Relaxed structures: F-43m BAs(110) on I-42m Ag2BaGeS4(001)

6 cells of BAs(110) on 2 of Ag2BaGeS4(001), with [001] along [1-10]; the film is strained by +0.8% and −5.0% in the plane and +0.2% along its normal. The learned potential PET-MAD placed the film on the substrate, for up to three pairs of terminations. DFT then relaxed up to 6 Å on each side of the interface, with the rest of the substrate held and the rest of the film rigid, and the same atoms of each slab alone.

The interface (24 Ag, 84 As, 84 B, 12 Ba, 12 Ge and 48 S atoms), relaxed in r2SCAN+rVV10:
264
Lattice="6.8125 6.8125 0 -6.8125 6.8125 0 0 0 60.48" pbc="T T F"
S 1.258 1.415 7.023
S -1.277 5.429 7.01
S 1.258 8.227 7.023
S -1.277 12.242 7.01
Ag -0.01 3.42 7.106
Ag -0.01 10.233 7.106
Ge -0.007 0.008 8.188
Ge -0.007 6.82 8.188
Ba -3.407 3.408 8.449
Ba 3.406 3.408 8.449
S -5.502 5.57 9.504
S 1.311 5.57 9.504
S -1.315 8.065 9.521
S 5.498 8.065 9.521
Ag -0.001 3.415 10.21
Ag 0 10.227 10.21
Ag -3.41 6.813 10.319
Ag 3.403 6.813 10.319
S 2.094 2.119 11.093
S -2.097 4.698 11.094
S 2.094 8.931 11.093
S -2.097 11.51 11.094
Ba 0 0 12.323
Ge -3.406 3.406 12.323
Ge 3.406 3.406 12.323
Ba 0 6.813 12.323
S -2.113 2.113 13.574
S -4.7 4.7 13.574
S 2.113 4.7 13.574
S -2.113 8.925 13.574
Ag 0 3.406 14.323
Ag -3.406 6.813 14.323
Ag 3.406 6.812 14.323
Ag 0 10.219 14.323
S 1.293 1.293 15.073
S -1.293 5.519 15.073
S 5.519 5.519 15.073
S 1.293 8.106 15.073
Ge 0 0 16.324
Ba -3.406 3.406 16.324
Ba 3.406 3.406 16.324
Ge 0 6.813 16.324
S -1.293 1.293 17.575
S -5.519 5.519 17.575
S 1.293 5.519 17.575
S -1.293 8.106 17.575
Ag 0 3.406 18.324
Ag -3.406 6.813 18.324
Ag 3.406 6.812 18.324
Ag 0 10.219 18.324
S 2.113 2.113 19.073
S -2.113 4.7 19.073
S 4.7 4.7 19.073
S 2.113 8.925 19.073
Ba 0 0 20.324
Ge -3.406 3.406 20.324
Ge 3.406 3.406 20.324
Ba 0 6.813 20.324
S -2.113 2.113 21.575
S -4.7 4.7 21.575
S 2.113 4.7 21.575
S -2.113 8.925 21.575
Ag 0 3.406 22.325
Ag -3.406 6.813 22.325
Ag 3.406 6.812 22.325
Ag 0 10.219 22.325
S 1.293 1.293 23.074
S -1.293 5.519 23.074
S 5.519 5.519 23.074
S 1.293 8.106 23.074
Ge 0 0 24.325
Ba -3.406 3.406 24.325
Ba 3.406 3.406 24.325
Ge 0 6.813 24.325
S -1.27 1.349 25.493
S 1.292 5.56 25.597
S -1.301 8.102 25.609
S 1.252 12.303 25.623
Ag 3.38 6.939 25.881
Ag -0.004 10.175 25.873
Ag 0.075 3.38 26.104
Ag -3.528 6.719 26.679
S 4.588 4.87 26.902
S -1.975 4.734 26.974
S 2.149 2.198 27.124
S 2.3 8.989 27.122
Ge -2.874 3.212 28.323
Ge 3.27 3.768 28.293
Ba -0.31 6.946 28.515
Ag 3.329 7.113 28.773
Ba 0.08 12.448 28.849
Ag -4.051 7.776 29.244
S -1.348 1.806 29.278
S 1.838 4.966 29.541
S -2.083 9.517 29.576
S 2.601 10.772 29.853
B -0.95 2.382 31.147
As -1.206 4.42 31.139
As 1.073 2.026 31.172
As 4.537 5.442 31.229
As 2.218 7.634 31.184
B 2.508 5.606 31.301
B -3.23 4.547 31.365
As -3.522 6.535 31.356
As 0.018 10.058 31.355
B -1.995 10.251 31.371
B 0.388 8.142 31.67
B -5.397 6.995 31.774
As 1.593 4.794 32.945
B -0.413 5.078 32.941
As 5.02 8.265 32.871
B 1.873 2.806 32.991
B 5.233 6.247 32.986
As -0.669 7.08 32.989
B -2.648 7.405 33.023
B 3.017 8.502 32.972
As -2.942 9.38 32.963
As 2.762 10.5 33.028
B 0.785 10.788 33.111
As 0.397 12.748 33.075
B -0.978 2.257 34.635
As 1.028 1.996 34.672
As -1.219 4.264 34.662
B -3.216 4.527 34.698
As 4.421 5.409 34.676
B 2.42 5.648 34.661
As -3.501 6.53 34.683
B -5.498 6.822 34.716
As 2.18 7.657 34.66
B 0.184 7.94 34.697
As -0.11 9.928 34.709
B -2.112 10.216 34.671
B 1.866 2.821 36.369
As 1.6 4.827 36.368
B -0.405 5.092 36.369
B 5.272 6.227 36.369
As -0.671 7.098 36.368
B -2.676 7.363 36.369
As 5.006 8.233 36.368
B 3.001 8.498 36.369
As -2.942 9.369 36.368
As 2.736 10.504 36.368
B 0.73 10.769 36.369
As 0.465 12.775 36.368
As 1.032 1.989 38.063
B -0.973 2.253 38.063
As -1.238 4.26 38.063
B -3.243 4.524 38.063
As 4.439 5.395 38.063
B 2.434 5.66 38.063
As -3.509 6.53 38.063
B -5.514 6.795 38.063
As 2.168 7.666 38.063
B 0.163 7.931 38.063
As -0.103 9.937 38.063
B -2.108 10.201 38.063
B 1.866 2.821 39.757
As 1.6 4.827 39.757
B -0.405 5.092 39.757
B 5.272 6.227 39.757
As -0.671 7.098 39.757
B -2.676 7.363 39.757
As 5.006 8.233 39.757
B 3.001 8.498 39.757
As -2.942 9.369 39.757
As 2.736 10.504 39.757
B 0.73 10.769 39.757
As 0.465 12.775 39.757
As 1.032 1.989 41.451
B -0.973 2.253 41.452
As -1.238 4.26 41.451
B -3.243 4.524 41.452
As 4.439 5.395 41.451
B 2.434 5.66 41.452
As -3.509 6.53 41.451
B -5.514 6.795 41.452
As 2.168 7.666 41.451
B 0.163 7.931 41.452
As -0.103 9.937 41.451
B -2.108 10.201 41.452
B 1.866 2.821 43.146
As 1.6 4.827 43.145
B -0.405 5.092 43.146
B 5.272 6.227 43.146
As -0.671 7.098 43.145
B -2.676 7.363 43.146
As 5.006 8.233 43.145
B 3.001 8.498 43.146
As -2.942 9.369 43.145
As 2.736 10.504 43.145
B 0.73 10.769 43.146
As 0.465 12.775 43.145
As 1.032 1.989 44.839
B -0.973 2.253 44.84
As -1.238 4.26 44.839
B -3.243 4.524 44.84
As 4.439 5.395 44.839
B 2.434 5.66 44.84
As -3.509 6.53 44.839
B -5.514 6.795 44.84
As 2.168 7.666 44.839
B 0.163 7.931 44.84
As -0.103 9.937 44.839
B -2.108 10.201 44.84
B 1.866 2.821 46.534
As 1.6 4.827 46.533
B -0.405 5.092 46.534
B 5.272 6.227 46.534
As -0.671 7.098 46.533
B -2.676 7.363 46.534
As 5.006 8.233 46.533
B 3.001 8.498 46.534
As -2.942 9.369 46.533
As 2.736 10.504 46.533
B 0.73 10.769 46.534
As 0.465 12.775 46.533
As 1.032 1.989 48.227
B -0.973 2.253 48.228
As -1.238 4.26 48.227
B -3.243 4.524 48.228
As 4.439 5.395 48.227
B 2.434 5.66 48.228
As -3.509 6.53 48.227
B -5.514 6.795 48.228
As 2.168 7.666 48.227
B 0.163 7.931 48.228
As -0.103 9.937 48.227
B -2.108 10.201 48.228
B 1.866 2.824 49.904
As 1.602 4.832 49.922
B -0.405 5.095 49.904
B 5.272 6.23 49.904
As -0.668 7.103 49.922
B -2.675 7.365 49.904
As 5.009 8.239 49.922
B 3.002 8.501 49.904
As -2.939 9.374 49.922
As 2.738 10.51 49.922
B 0.731 10.772 49.904
As 0.467 12.78 49.922
As 1.02 1.979 51.611
B -0.972 2.257 51.63
As -1.251 4.25 51.611
B -3.243 4.528 51.63
As 4.426 5.385 51.611
B 2.434 5.663 51.63
As -3.522 6.521 51.611
B -5.514 6.799 51.63
As 2.155 7.656 51.611
B 0.163 7.934 51.63
As -0.116 9.927 51.611
B -2.108 10.205 51.63
B 2.073 3.028 52.925
B -0.198 5.298 52.925
B 5.479 6.434 52.925
B -2.469 7.569 52.925
B 3.208 8.705 52.925
B 0.938 10.976 52.925
As 1.667 4.894 53.485
As -0.604 7.165 53.485
As 5.074 8.301 53.485
As -2.874 9.436 53.485
As 2.803 10.572 53.485
As 0.532 12.843 53.485

The strained slab of F-43m BAs(110) alone (84 As and 84 B atoms), relaxed in r2SCAN+rVV10:
168
Lattice="6.8125 6.8125 0 -6.8125 6.8125 0 0 0 35.84" pbc="T T F"
As 1.125 2.078 6.726
As -1.146 4.35 6.726
As 4.531 5.485 6.726
As -3.416 6.62 6.726
As 2.26 7.756 6.726
As -0.011 10.026 6.726
B -0.74 2.485 7.286
B -3.011 4.755 7.285
B 2.666 5.891 7.285
B -5.281 7.026 7.285
B 0.395 8.161 7.285
B -1.875 10.432 7.285
B 1.887 2.841 8.591
As 1.607 4.832 8.602
B -0.384 5.112 8.591
B 5.293 6.247 8.591
As -0.664 7.103 8.602
B -2.655 7.382 8.591
As 5.014 8.238 8.602
B 3.022 8.518 8.59
As -2.934 9.373 8.602
As 2.743 10.509 8.602
B 0.752 10.789 8.591
As 0.472 12.78 8.602
As 1.053 2.006 10.286
B -0.949 2.275 10.31
As -1.218 4.277 10.286
B -3.22 4.546 10.309
As 4.459 5.412 10.286
B 2.457 5.681 10.31
As -3.489 6.548 10.286
B -5.491 6.816 10.31
As 2.189 7.683 10.286
B 0.187 7.952 10.31
As -0.082 9.954 10.286
B -2.085 10.223 10.31
B 1.884 2.836 11.989
As 1.618 4.842 11.988
B -0.387 5.106 11.989
B 5.29 6.242 11.989
As -0.653 7.113 11.988
B -2.658 7.377 11.989
As 5.024 8.248 11.988
B 3.019 8.513 11.989
As -2.924 9.383 11.988
As 2.753 10.519 11.988
B 0.748 10.784 11.989
As 0.483 12.79 11.988
As 1.05 2.003 13.682
B -0.955 2.268 13.683
As -1.221 4.274 13.682
B -3.226 4.539 13.683
As 4.457 5.409 13.682
B 2.451 5.674 13.683
As -3.491 6.545 13.682
B -5.497 6.81 13.683
As 2.186 7.68 13.682
B 0.18 7.945 13.683
As -0.085 9.951 13.682
B -2.09 10.216 13.683
B 1.884 2.836 15.377
As 1.618 4.842 15.377
B -0.387 5.106 15.377
B 5.29 6.242 15.377
As -0.653 7.113 15.377
B -2.658 7.377 15.377
As 5.024 8.248 15.377
B 3.019 8.513 15.377
As -2.924 9.383 15.377
As 2.753 10.519 15.377
B 0.748 10.784 15.377
As 0.483 12.79 15.377
As 1.05 2.003 17.071
B -0.955 2.268 17.071
As -1.221 4.274 17.071
B -3.226 4.539 17.071
As 4.457 5.409 17.071
B 2.451 5.674 17.071
As -3.491 6.545 17.071
B -5.497 6.81 17.071
As 2.186 7.68 17.071
B 0.18 7.945 17.071
As -0.085 9.951 17.071
B -2.09 10.216 17.071
B 1.884 2.836 18.765
As 1.618 4.842 18.765
B -0.387 5.106 18.765
B 5.29 6.242 18.765
As -0.653 7.113 18.765
B -2.658 7.377 18.765
As 5.024 8.248 18.765
B 3.019 8.513 18.765
As -2.924 9.383 18.765
As 2.753 10.519 18.765
B 0.748 10.784 18.765
As 0.483 12.79 18.765
As 1.05 2.003 20.459
B -0.955 2.268 20.46
As -1.221 4.274 20.459
B -3.226 4.539 20.46
As 4.457 5.409 20.459
B 2.451 5.674 20.46
As -3.491 6.545 20.459
B -5.497 6.81 20.46
As 2.186 7.68 20.459
B 0.18 7.945 20.46
As -0.085 9.951 20.459
B -2.09 10.216 20.46
B 1.884 2.836 22.154
As 1.618 4.842 22.153
B -0.387 5.106 22.154
B 5.29 6.242 22.154
As -0.653 7.113 22.153
B -2.658 7.377 22.154
As 5.024 8.248 22.153
B 3.019 8.513 22.154
As -2.924 9.383 22.153
As 2.753 10.519 22.153
B 0.748 10.784 22.154
As 0.483 12.79 22.153
As 1.05 2.003 23.847
B -0.955 2.268 23.848
As -1.221 4.274 23.847
B -3.226 4.539 23.848
As 4.457 5.409 23.847
B 2.451 5.674 23.848
As -3.491 6.545 23.847
B -5.497 6.81 23.848
As 2.186 7.68 23.847
B 0.18 7.945 23.848
As -0.085 9.951 23.847
B -2.09 10.216 23.848
B 1.884 2.838 25.524
As 1.62 4.847 25.542
B -0.387 5.109 25.524
B 5.29 6.244 25.524
As -0.651 7.118 25.542
B -2.658 7.38 25.524
As 5.026 8.253 25.542
B 3.019 8.515 25.524
As -2.922 9.389 25.542
As 2.755 10.524 25.542
B 0.748 10.786 25.524
As 0.485 12.795 25.542
As 1.038 1.994 27.231
As -1.233 4.264 27.231
As 4.444 5.4 27.231
As -3.504 6.535 27.231
As 2.173 7.671 27.231
As -0.098 9.941 27.231
B -0.955 2.271 27.25
B -3.226 4.542 27.25
B 2.452 5.678 27.25
B -5.496 6.813 27.25
B 0.181 7.948 27.25
B -2.09 10.219 27.25
B 2.091 3.042 28.545
B -0.18 5.313 28.545
B 5.497 6.448 28.545
B -2.451 7.584 28.545
B 3.226 8.719 28.545
B 0.955 10.99 28.545
As 1.685 4.909 29.105
As -0.586 7.18 29.105
As 5.091 8.315 29.105
As -2.857 9.451 29.105
As 2.82 10.586 29.105
As 0.55 12.857 29.105
